Relaxed surfaces of GaV3Mn4 (Im-3m)

Miller indices refer to the conventional cell with roughly a = 5.8 Å. A slab's termination, or an adsorbate's site, needn't be the most stable one. Unless it was free, the lattice is the bulk crystal's, which may come from another functional.

A (110) slab (3 Ga, 12 Mn and 9 V atoms, net moment 14.6 μB), relaxed in r2SCAN with the first 8 atoms held:
24
Lattice="5.1935 0 0 -1.7312 4.8965 0 0 0 25.1613" pbc="T T F"
Mn 0.866 1.224 11.521
V 3.462 1.224 11.521
V 0 3.672 11.521
Mn 2.597 3.672 11.521
Ga 0 0 13.641
Mn 2.597 0 13.641
Mn -0.866 2.448 13.641
V 1.731 2.448 13.641
V 3.422 1.253 7.248
V 0.041 3.644 7.248
Mn 0.831 1.176 7.332
Mn 2.631 3.721 7.332
V 0 0 9.41
Mn 2.597 0 9.372
Mn -0.866 2.448 9.372
Ga 1.731 2.448 9.437
Mn 0.849 1.2 15.749
Mn 2.614 3.696 15.749
V 3.456 1.229 15.77
V 0.007 3.668 15.77
V 0 0 17.939
Mn 2.597 0 17.869
Mn -0.866 2.448 17.869
Ga 1.731 2.448 17.854

A (100) slab (4 Ga, 16 Mn and 12 V atoms, net moment 18.3 μB), relaxed in r2SCAN with the first 16 atoms held:
32
Lattice="5.997 0 0 0 5.997 0 0 0 25.0547" pbc="T T F"
V 0 0 10.278
V 2.998 0 10.278
V 0 2.998 10.278
Ga 2.998 2.998 10.278
Mn 1.499 1.499 11.778
Mn 4.498 1.499 11.778
Mn 1.499 4.498 11.778
Mn 4.498 4.498 11.778
Ga 0 0 13.277
V 2.998 0 13.277
V 0 2.998 13.277
V 2.998 2.998 13.277
Mn 1.499 1.499 14.776
Mn 4.498 1.499 14.776
Mn 1.499 4.498 14.776
Mn 4.498 4.498 14.776
Ga 0 0 7.253
V 2.998 0 7.282
V 0 2.998 7.282
V 2.998 2.998 7.398
Mn 1.502 1.502 8.754
Mn 4.495 1.502 8.754
Mn 1.502 4.495 8.754
Mn 4.495 4.495 8.754
V 0 0 16.275
V 2.998 0 16.308
V 0 2.998 16.308
Ga 2.998 2.998 16.297
Mn 1.478 1.478 17.817
Mn 4.519 1.478 17.817
Mn 1.478 4.519 17.817
Mn 4.519 4.519 17.817

A (211) slab (5 Ga, 20 Mn and 15 V atoms, net moment 24.3 μB), relaxed in r2SCAN with the first 16 atoms held:
40
Lattice="5.1935 0 0 0 8.481 0 0 0 25.5772" pbc="T T F"
Mn 0.866 2.12 10.952
V 3.462 2.12 10.952
Mn 0.866 6.361 10.952
V 3.462 6.361 10.952
Ga 1.731 0 12.177
Mn 4.328 0 12.177
V 1.731 4.241 12.177
Mn 4.328 4.241 12.177
V 0 2.12 13.401
Mn 2.597 2.12 13.401
V 0 6.361 13.401
Mn 2.597 6.361 13.401
Mn 0.866 0 14.625
V 3.462 0 14.625
Mn 0.866 4.241 14.625
Ga 3.462 4.241 14.625
Mn 0.707 0 7.237
Ga 3.313 0 7.35
Mn 0.854 4.241 7.306
V 3.491 4.241 7.262
V 1.715 2.11 8.45
V 1.715 6.371 8.45
Mn 4.321 2.127 8.516
Mn 4.321 6.354 8.516
V 5.173 0 9.727
Mn 2.609 4.241 9.671
Mn 2.561 0 9.776
Ga 0.014 4.241 9.78
V 1.746 2.123 15.843
V 1.746 6.358 15.843
Mn 4.323 2.128 15.868
Mn 4.323 6.353 15.868
Mn 2.656 0 16.981
Ga 0.049 0 17.093
V 5.189 4.241 17.098
Mn 2.615 4.241 17.168
Mn 1.059 2.183 18.24
Mn 1.059 6.298 18.24
V 3.576 1.935 18.259
V 3.576 6.546 18.259

A (310) slab (6 Ga, 24 Mn and 18 V atoms, net moment 28.1 μB), relaxed in r2SCAN with the first 20 atoms held:
48
Lattice="5.997 0 0 -2.9985 9.4821 0 0 0 25.9385" pbc="T T F"
Ga 0 3.793 11.073
V 2.998 3.793 11.073
Mn -1.499 8.534 11.073
Mn 1.499 8.534 11.073
Mn 1.499 1.896 12.021
Mn 4.498 1.896 12.021
V 0 6.637 12.021
V 2.998 6.637 12.021
V 0 0 12.969
Ga 2.998 0 12.969
Mn -1.499 4.741 12.969
Mn 1.499 4.741 12.969
V 0 2.845 13.917
V 2.998 2.845 13.917
Mn -1.499 7.586 13.917
Mn 1.499 7.586 13.917
Mn 1.499 0.948 14.866
Mn 4.498 0.948 14.866
V 0 5.689 14.866
Ga 2.998 5.689 14.866
V 0 1.942 7.233
Ga 2.998 2.035 7.273
Mn 1.51 0.07 8.236
Mn 4.487 0.07 8.236
V 2.998 4.708 8.229
V 0 4.775 8.369
V 0 7.576 9.107
Mn 1.486 2.885 9.168
Mn 4.511 2.885 9.168
Ga 2.998 7.561 9.156
V 0 0.954 10.116
V 2.998 0.953 10.14
Mn -1.51 5.68 10.124
Mn 1.51 5.68 10.124
Mn 1.494 3.798 15.84
Mn 4.503 3.798 15.84
V 0 8.533 15.787
V 2.998 8.52 15.836
Ga 0 1.854 16.781
V 2.998 1.864 16.781
Mn -1.45 6.649 16.774
Mn 1.45 6.649 16.774
V 0 4.634 17.73
V 2.998 4.732 17.705
Mn -1.467 9.401 17.73
Mn 1.467 9.401 17.73
Mn 1.56 2.777 18.687
Mn 4.437 2.777 18.687
